Relaxed structures: amorphous SiO2/HfO2 with an oxide layer of 75% Nd and 25% Hg

Each slab has the added oxide between SiO2 below and HfO2 above. Learned potentials melted, quenched and relaxed it. DFT then relaxed only its middle, for up to 12 steps.

A slab (Hf24Hg2Nd6O107Si24), relaxed in r2SCAN:
163
Lattice="10.5 0 0 0 10.5 0 0 0 29" pbc="T T F"
O 5.563 3.87 5.028
O 8.309 4.967 5.042
O 2.836 3.386 5.262
O 0.028 6.51 5.301
O 0.514 9.245 5.417
O 0.252 3.848 5.525
O 1.137 1.319 5.719
Si 7.028 4.199 5.729
Si 9.777 5.136 5.763
O 6.629 0.207 5.922
O 9.182 0.542 5.941
O 7.637 2.713 5.938
Si 4.324 3.213 5.904
O 4.456 1.588 6.032
Si 1.472 2.885 5.998
Si 0.607 7.782 6.131
O 4.326 9.26 6.081
Si 0.201 0.11 6.252
Si 7.81 1.194 6.437
O 2.194 7.564 6.449
Si 5.103 0.162 6.474
O 6.644 5.121 7.024
Si 3.623 8.075 7.02
O 4.559 6.758 7.234
O 4.365 4.037 7.326
O 9.522 5.233 7.351
O 10.154 7.907 7.455
O 1.792 2.909 7.59
Si 5.218 5.362 7.793
O 0.399 10.289 7.874
O 7.838 1.337 8.039
O 5.194 0.178 8.081
O 3.38 8.829 8.446
Si 10.381 8.952 8.687
Si 9.273 4.657 8.834
Si 1.574 3.527 9.042
O 8.035 3.661 8.952
Si 4.418 9.814 9.224
Si 7.343 2.256 9.29
O 0.004 3.739 9.273
O 5.348 5.434 9.373
O 2.308 4.905 9.615
O 1.038 8.18 9.597
O 5.831 2.809 9.659
O 9.317 9.469 9.808
O 8.964 5.827 9.915
O 5.464 8.889 10.045
O 3.602 0.407 10.072
O 2.224 2.655 10.256
Si 5.556 4.226 10.431
O 0.874 0.331 10.733
O 7.752 1.534 10.676
Si 2.653 4.089 11.035
Si 2.455 0.346 11.221
Si 8.004 5.924 11.229
O 7.416 7.412 11.212
Si 1.508 8.085 11.158
Si 10.107 9.931 11.188
O 6.849 4.744 11.283
O 4.248 4.118 11.376
Si 6.168 8.459 11.455
O 2.626 9.21 11.602
O 2.058 6.806 11.92
O 0.127 8.578 11.944
Si 7.689 0.669 12.05
O 6.773 9.872 12.003
O 9.227 0.211 12.265
O 1.723 4.218 12.333
O 2.687 1.227 12.497
O 5.216 7.818 12.531
O 8.867 5.47 12.574
Hg 8.136 3.523 13.213
Hg 0.362 6.024 13.297
O 7.335 1.529 13.373
Nd 3.388 7.967 13.743
Nd 2.057 2.713 14.02
O 6.172 4.005 14.391
O 2.106 9.722 14.599
O 4.162 1.78 14.794
O 3.652 4.214 15.002
O 1.349 7.048 14.981
Si 4.956 3.205 15.091
O 4.63 9.411 15.446
O 8.89 2.854 15.454
O 0.934 4.24 15.735
Hf 0.632 8.96 15.72
O 9.295 9.678 15.727
Nd 7.693 0.85 15.751
Hf 3.25 0.277 15.944
O 1.359 1.479 15.911
O 3.965 6.797 15.867
Nd 7.456 4.773 16.315
Hf 2.495 5.423 16.297
O 7.127 7.122 16.317
O 5.761 2.741 16.471
Hf 5.409 7.967 16.657
Hf 10.474 2.708 16.813
O 0.071 7.843 17.259
O 2.01 9.558 17.325
O 6.477 9.752 17.402
O 3.119 3.837 17.509
O 9.062 1.301 17.601
O 4.003 0.887 17.78
O 9.284 4.279 17.83
O 5.85 4.789 17.938
Nd 8.518 8.659 18.067
O 2.057 6.046 18.242
Hf 4.837 3.01 18.348
O 5.036 7.617 18.605
O 1.048 2.286 18.661
Hf 1.323 7.945 18.78
O 6.331 1.807 19.037
O 7.655 6.768 19.028
Hf 5.691 10.426 19.172
Hf 2.351 0.651 19.259
Hf 2.22 4.046 19.333
Hf 9.224 5.524 19.482
Hf 5.818 6.018 19.482
O 10.232 7.274 19.6
Nd 8.557 1.975 19.662
O 3.413 2.346 19.722
O 0.88 9.751 19.788
O 4.159 4.682 19.896
O 3.883 9.889 19.933
O 7.507 9.915 19.887
O 7.578 4.366 20.038
O 0.382 4.454 20.039
O 2.223 0.597 21.588
O 5.728 0.594 21.587
O 9.226 0.598 21.588
O 2.232 5.847 21.601
O 5.731 5.846 21.601
O 9.233 5.851 21.607
O 2.227 3.32 21.793
O 5.73 3.319 21.79
O 9.229 3.324 21.796
O 2.231 8.567 21.785
O 5.729 8.565 21.786
O 9.23 8.57 21.794
Hf 0.48 4.438 22.089
Hf 3.979 4.435 22.081
Hf 7.479 4.438 22.087
Hf 0.481 9.685 22.07
Hf 3.98 9.683 22.067
Hf 7.478 9.683 22.072
Hf 2.226 1.845 23.176
Hf 5.727 1.845 23.174
Hf 9.226 1.845 23.177
Hf 2.233 7.101 23.183
Hf 5.73 7.099 23.184
Hf 9.232 7.102 23.19
O 0.475 0.55 23.545
O 3.978 0.552 23.539
O 7.476 0.551 23.544
O 0.477 2.992 23.61
O 3.977 2.993 23.605
O 7.476 2.992 23.609
O 0.487 5.804 23.564
O 3.983 5.804 23.556
O 7.48 5.804 23.561
O 0.484 8.248 23.603
O 3.981 8.249 23.604
O 7.478 8.247 23.605

A slab (Hf24Hg2Nd6O107Si24), relaxed in r2SCAN:
163
Lattice="10.5 0 0 0 10.5 0 0 0 29" pbc="T T F"
O 8.124 0.929 5.076
O 7.974 6.078 5.22
O 0.269 1.223 5.348
O 9.106 3.44 5.277
O 7.489 8.835 5.293
O 5.513 0.102 5.389
Si 9.298 1.867 5.714
Si 7.098 10.354 5.738
O 2.879 0.58 5.888
O 4.642 2.486 5.981
Si 8.251 4.642 5.999
O 5.643 7.14 6.013
Si 7.268 7.373 5.974
O 6.774 4.021 6.198
O 4.247 4.987 6.236
O 1.047 9.253 6.153
Si 1.318 0.357 6.269
Si 4.408 0.924 6.273
O 2.831 7.26 6.332
Si 5.257 3.793 6.667
Si 4.265 6.544 6.656
Si 1.547 7.996 7.059
O 7.22 0.104 7.35
O 9.171 1.807 7.334
O 0.276 7.023 7.342
O 9.016 5.047 7.388
O 8.074 7.434 7.407
O 1.049 0.831 7.806
O 4.71 0.629 7.863
Si 9.333 6.546 7.962
O 5.75 8.758 8.166
O 5.366 3.629 8.28
O 4.401 6.579 8.278
Si 6.03 10.327 8.403
Si 10.263 1.562 8.487
O 2.059 8.61 8.467
O 2.837 3.448 8.84
Si 4.988 7.76 9.235
O 9.4 0.523 9.477
Si 4.359 3.17 9.457
O 9.465 6.677 9.526
O 0.323 2.597 9.586
O 2.214 6.162 9.559
Si 2.21 7.766 9.838
O 6.744 10.462 9.87
Si 2.592 4.658 9.981
O 4.639 1.821 10.211
O 3.721 8.307 10.175
O 6.046 7.456 10.399
Si 8.336 10.407 10.512
O 4.138 4.421 10.597
Si 9.841 7.586 10.801
O 0.922 8.049 10.799
O 8.866 8.889 10.845
O 1.521 4.267 11.103
Si 0.623 2.916 11.177
Nd 5.42 0.714 11.947
O 7.979 0.685 11.877
O 9.775 3.155 11.946
O 9.54 6.51 11.968
Si 5.679 7.492 12.017
O 1.558 1.846 12.066
O 4.339 6.723 12.378
O 6.856 6.463 12.554
O 5.914 8.949 12.724
O 6.035 2.689 12.768
Si 8.394 6.48 13.097
Nd 4.706 4.641 13.186
Nd 8.189 2.572 13.296
Si 2.291 1.973 13.54
O 3.459 0.742 13.632
O 2.999 3.372 13.819
O 8.275 5.048 13.919
O 8.73 7.726 14.009
O 7.98 0.746 14.849
O 1.279 1.727 14.813
Nd 7.193 8.974 14.877
O 6.141 3.956 15.233
O 3.985 6.461 15.175
Si 7.483 4.874 15.384
Hg 3.55 0.142 15.647
O 6.73 6.335 15.659
Hg 6.229 1.745 15.849
O 1.509 5.39 15.783
Nd 10.303 0.254 15.87
O 1.732 9.182 16.008
O 8.641 4.039 16.105
Hf 2.17 7.115 16.076
Si 5.193 6.679 16.216
O 5.363 8.344 16.286
O 8.958 9.033 16.34
Nd 1.681 3.404 16.758
O 10.23 2.058 17.409
O 3.984 2.718 17.469
O 4.787 5.71 17.505
O 0.803 7.341 17.673
O 7.052 2.495 17.832
O 3.395 7.704 17.762
O 3.668 10.364 17.804
O 7.009 10.308 17.937
Hf 8.926 3.738 18.136
O 0.179 4.666 18.074
O 7.256 5 18.059
O 7.085 7.81 18.101
O 0.133 10.081 18.127
Hf 5.517 3.835 18.238
Hf 5.4 8.997 18.324
Hf 8.717 9.015 18.277
Hf 1.89 9.013 18.379
O 1.855 2.283 19.083
Hf 0.149 1.231 19.381
Hf 3.617 1.346 19.378
Hf 0.343 6.203 19.375
Hf 7.112 1.198 19.47
Hf 3.655 6.434 19.487
Hf 7.262 6.383 19.497
O 9.144 7.46 19.457
O 8.912 2.322 19.638
O 5.352 2.399 19.711
O 2.119 5.113 19.845
O 5.293 7.631 19.758
O 8.935 5.041 19.919
O 5.364 5.055 19.904
O 1.97 7.668 19.872
O 8.791 10.327 19.889
O 2.008 10.405 19.903
O 5.348 10.368 19.88
O 0.179 0.991 21.561
O 3.679 0.998 21.558
O 7.179 0.999 21.56
O 0.183 6.241 21.565
O 3.68 6.25 21.563
O 7.179 6.251 21.565
O 0.18 8.965 21.746
O 0.181 3.715 21.756
O 3.68 3.724 21.759
O 7.183 3.725 21.753
O 3.681 8.972 21.76
O 7.179 8.972 21.759
Hf 1.93 4.837 22.048
Hf 5.431 4.841 22.044
Hf 8.934 4.839 22.047
Hf 1.929 10.086 22.04
Hf 5.429 10.089 22.045
Hf 8.931 10.088 22.041
Hf 0.179 2.248 23.146
Hf 3.679 2.251 23.144
Hf 7.18 2.255 23.142
Hf 0.18 7.503 23.145
Hf 3.679 7.501 23.149
Hf 7.179 7.504 23.15
O 1.929 0.956 23.512
O 5.427 0.961 23.515
O 8.929 0.958 23.513
O 1.933 6.208 23.519
O 5.428 6.21 23.517
O 8.93 6.21 23.518
O 1.928 3.397 23.576
O 5.432 3.401 23.568
O 8.93 3.4 23.573
O 1.925 8.65 23.571
O 5.43 8.652 23.577
O 8.934 8.652 23.569

A slab (Hf24Hg2Nd6O107Si24), relaxed in r2SCAN:
163
Lattice="10.5 0 0 0 10.5 0 0 0 29" pbc="T T F"
O 7.371 4.934 5.136
O 4.651 5.591 5.108
O 2.756 3.813 5.344
O 6.246 7.569 5.322
O 1.428 1.684 5.383
O 9.384 2.866 5.378
O 9.777 0.232 5.647
Si 6.162 5.963 5.625
O 4.251 1.66 5.81
Si 3.29 5.213 5.927
O 2.093 6.323 5.939
O 6.211 10.37 5.949
Si 10.389 1.69 5.951
Si 2.782 2.344 6.032
O 6.855 2.518 5.988
Si 8.045 3.649 5.964
O 8.3 8.687 6.096
O 0.492 8.458 6.286
Si 6.706 8.83 6.269
Si 5.757 1.38 6.423
Si 9.676 9.382 6.531
Si 1.117 7.121 6.977
O 6.214 5.723 7.23
O 8.59 4.231 7.404
O 3.717 4.89 7.457
O 10.267 6.33 7.463
O 10.495 1.789 7.583
O 2.528 2.356 7.651
O 6.161 8.542 7.765
O 5.701 1.542 8.036
O 9.468 9.701 8.102
Si 9.78 4.975 8.229
O 2.06 7.514 8.249
O 0.676 4.146 8.268
Si 5.046 5.304 8.262
Si 1.121 2.605 8.425
O 5.504 4.02 9.117
O 4.891 6.646 9.187
Si 6.098 7.754 9.168
O 7.463 6.874 9.305
Si 5.486 2.397 9.413
Si 2.316 8.342 9.606
Si 10.01 9.364 9.554
O 1.115 9.545 9.682
O 9.393 5.252 9.805
O 3.574 9.283 9.784
O 9.813 7.822 9.944
O 1.131 2.23 9.993
O 4.16 1.99 10.165
Si 8.727 6.686 10.252
O 6.792 2.124 10.371
O 6.149 8.707 10.475
O 9.206 10.351 10.522
Nd 2.652 0.563 10.942
O 2.129 7.354 10.876
Nd 0.048 3.231 11.818
O 8.404 6.768 11.823
Si 7.224 2.21 11.927
Si 5.514 8.802 11.954
Si 9.236 0.087 12.127
O 8.37 3.288 12.163
O 4.415 7.669 12.235
O 4.997 10.332 12.244
Si 2.756 7.593 12.383
O 7.802 0.767 12.477
O 10.494 1.038 12.46
O 3.314 1.805 12.819
O 5.855 2.374 12.847
O 2.335 9.072 12.921
O 9.267 9.131 12.865
Si 8.252 7.864 13.027
O 6.712 8.432 13.031
Si 4.751 1.202 13.142
O 2.398 6.292 13.241
Nd 3.702 4.39 13.474
O 1.413 3.48 13.665
O 8.48 7.075 14.378
O 4.657 0.8 14.695
O 5.049 5.194 14.862
Nd 2.566 9.877 15.089
Si 1.572 2.979 15.22
Hg 6.28 10.319 15.381
O 1.102 1.412 15.506
Nd 6.395 6.663 15.634
Hg 9.71 0.17 15.652
O 3.146 3.235 15.704
Nd 10.036 6.375 15.874
O 0.668 4.086 16.04
O 0.742 8.726 15.975
O 4.378 8.773 15.996
O 8.008 9.428 16.016
O 8.022 5.102 16.218
Hf 4.341 3.83 17.531
O 6.129 2.699 17.552
O 5.765 5.25 17.614
O 9.414 2.68 17.73
O 6.189 7.81 17.743
O 9.488 7.775 17.732
O 2.564 10.237 17.699
Hf 7.784 3.912 17.818
O 2.573 7.68 17.822
O 2.537 4.775 17.888
O 9.777 5.239 17.916
O 6.066 10.344 17.904
O 9.624 10.329 17.95
Hf 4.327 8.893 18.005
Hf 0.671 3.838 18.111
Hf 0.858 8.892 18.077
Hf 7.839 9.079 18.172
O 4.011 2.271 18.839
Hf 5.966 1.3 19.217
O 0.941 2.176 19.215
Hf 9.454 1.261 19.326
Hf 2.619 6.272 19.329
Hf 6.025 6.378 19.331
Hf 2.55 0.91 19.356
Hf 9.506 6.503 19.431
O 7.705 2.286 19.51
O 0.804 7.453 19.539
O 4.345 7.498 19.537
O 7.763 5.009 19.606
O 7.787 7.582 19.642
O 4.364 4.942 19.733
O 0.837 4.932 19.842
O 0.897 10.167 19.795
O 4.286 10.291 19.767
O 7.859 10.298 19.787
O 2.57 0.877 21.444
O 6.065 0.875 21.438
O 9.574 0.879 21.436
O 2.571 6.126 21.44
O 6.068 6.127 21.44
O 9.571 6.129 21.438
O 2.569 3.604 21.634
O 6.066 3.605 21.629
O 9.567 3.607 21.63
O 2.571 8.852 21.632
O 6.067 8.855 21.636
O 9.57 8.858 21.632
Hf 0.817 4.723 21.923
Hf 4.317 4.724 21.925
Hf 7.817 4.724 21.923
Hf 0.821 9.975 21.925
Hf 4.318 9.973 21.929
Hf 7.818 9.972 21.923
Hf 2.568 2.139 23.025
Hf 6.066 2.138 23.019
Hf 9.568 2.137 23.018
Hf 2.568 7.388 23.023
Hf 6.068 7.387 23.024
Hf 9.569 7.39 23.02
O 0.818 0.849 23.395
O 4.319 0.85 23.398
O 7.819 0.848 23.389
O 0.816 3.29 23.449
O 7.815 3.288 23.445
O 0.819 6.1 23.392
O 4.318 6.099 23.395
O 7.82 6.099 23.392
O 0.819 8.542 23.45
O 7.819 8.54 23.449
O 4.318 3.291 23.451
O 4.317 8.54 23.456

A slab (Hf24Hg2Nd6O107Si24), relaxed in r2SCAN:
163
Lattice="10.5 0 0 0 10.5 0 0 0 30" pbc="T T F"
O 0.847 8.879 5.458
O 0.932 1.259 5.674
O 0.265 6.257 5.785
O 2.784 7.264 5.8
Si 1.23 7.497 6.228
Si 0.783 10.255 6.309
O 1.045 3.868 6.379
O 8.918 4.305 6.447
O 5.348 8.243 6.41
O 4.71 5.647 6.538
Si 10.377 4.962 6.692
Si 4.135 7.156 6.657
Si 1.398 2.364 6.803
O 9.794 10.191 6.905
O 8.168 1.87 7.029
O 2.973 2.084 7.104
O 4.761 0.127 7.195
O 6.418 3.913 7.225
O 2.071 10.156 7.327
Si 7.937 3.423 7.402
O 7.31 9.97 7.41
Si 5.804 9.42 7.478
Si 8.584 0.428 7.652
Si 3.33 0.616 7.734
Si 5.347 4.935 7.854
O 1.03 7.616 7.858
O 0.608 2.029 8.184
O 3.703 7.353 8.216
O 10.328 5.417 8.254
O 4.253 4.157 8.763
O 5.888 6.121 8.876
O 8.192 3.64 8.976
Si 0.256 6.779 9.023
O 5.713 8.797 8.982
O 9.165 0.664 9.174
O 3.46 0.611 9.341
Si 4.938 7.411 9.273
Si 10.46 1.509 9.587
O 9.45 7.408 9.72
O 1.423 6.736 10.15
Si 3.835 3.944 10.319
O 1.093 0.704 10.431
O 2.665 2.828 10.446
Si 2.621 1.224 10.542
Si 8.496 3.35 10.535
O 9.96 2.655 10.582
O 4.852 7.453 10.888
O 5.114 3.476 11.134
O 3.289 5.229 11.172
Si 9.078 7.96 11.236
O 7.475 8.198 11.243
O 8.654 4.765 11.265
O 7.42 2.464 11.374
Si 1.897 6.051 11.525
O 9.978 9.224 11.576
O 3.131 0.57 11.916
O 0.792 4.933 11.883
Si 5.991 8.184 11.9
O 5.443 9.703 12.074
Si 6.112 2.875 12.274
Si 9.748 5.219 12.367
O 9.534 6.839 12.373
O 2.192 7.031 12.776
Si 4.487 0.23 12.864
Nd 1.199 9.486 12.883
O 5.351 1.604 12.958
O 5.963 7.353 13.246
O 6.351 4.028 13.355
Nd 4.521 5.724 13.608
O 9.691 4.469 13.764
O 0.296 1.19 13.955
O 3.691 10.141 14.113
Hg 1.534 2.728 14.399
O 3.052 4.079 14.635
O 10.343 9.364 14.7
Nd 7.857 4.523 15.242
Si 10.364 0.382 15.341
Nd 0.865 5.905 15.316
O 5.681 5.288 15.643
O 9.094 6.342 15.572
O 3.892 7.113 15.634
O 8.875 0.528 16.009
O 5.704 0.515 16.358
O 1.048 0.61 16.403
Hg 3.896 3.318 16.399
Nd 9.055 8.336 16.43
Nd 4.008 9.489 16.367
O 0.905 4.1 16.513
Si 5.162 6.557 16.491
O 0.862 7.693 16.587
O 6.277 7.746 16.629
O 7.327 3.076 16.92
Hf 7.29 1.012 17.258
O 4.837 2.829 18.142
O 4.894 6.158 18.077
O 2.406 9.489 18.19
O 2.298 2.348 18.261
O 2.293 5.851 18.286
O 10.323 9.322 18.348
O 7.703 9.54 18.329
O 10.245 2.355 18.38
O 7.397 5.814 18.424
O 10.25 5.963 18.424
Hf 1.067 0.685 18.494
Hf 1.101 4.121 18.522
O 4.961 9.202 18.453
Hf 1.179 7.594 18.582
Hf 6.537 3.933 18.721
Hf 6.357 7.783 18.777
O 7.373 1.864 19.138
Hf 3.686 2.349 19.868
Hf 3.68 5.882 19.855
Hf 8.924 5.882 19.894
Hf 9.085 9.277 19.912
Hf 3.669 9.522 19.927
Hf 9.092 2.469 19.978
O 2.378 0.67 20.096
O 2.599 4.12 20.068
O 2.633 7.663 20.055
O 7.864 7.665 20.135
O 7.893 4.119 20.183
O 10.083 0.602 20.299
O 5.156 4.202 20.282
O 10.373 4.153 20.321
O 10.375 7.69 20.345
O 4.914 0.696 20.39
O 5.153 7.496 20.387
O 3.919 2.401 22.025
O 9.166 2.399 22.022
O 3.914 5.892 22.027
O 9.163 5.892 22.029
O 3.917 9.392 22.029
O 9.165 9.389 22.027
O 1.192 2.395 22.222
O 6.443 2.394 22.217
O 1.189 5.894 22.231
O 6.44 5.893 22.224
O 1.191 9.392 22.225
O 6.441 9.393 22.222
Hf 0.079 0.644 22.509
Hf 5.329 0.644 22.511
Hf 0.076 4.144 22.514
Hf 5.326 4.143 22.51
Hf 0.076 7.643 22.517
Hf 5.326 7.641 22.511
Hf 2.664 2.394 23.609
Hf 7.913 2.394 23.606
Hf 2.662 5.892 23.614
Hf 7.911 5.892 23.612
Hf 2.662 9.392 23.613
Hf 7.911 9.392 23.61
O 1.516 0.644 24.035
O 3.957 0.646 23.981
O 6.766 0.645 24.035
O 9.205 0.646 23.976
O 1.514 4.142 24.041
O 3.954 4.143 23.984
O 6.764 4.142 24.035
O 9.205 4.142 23.986
O 1.514 7.645 24.045
O 3.954 7.643 23.982
O 6.763 7.644 24.038
O 9.204 7.643 23.987
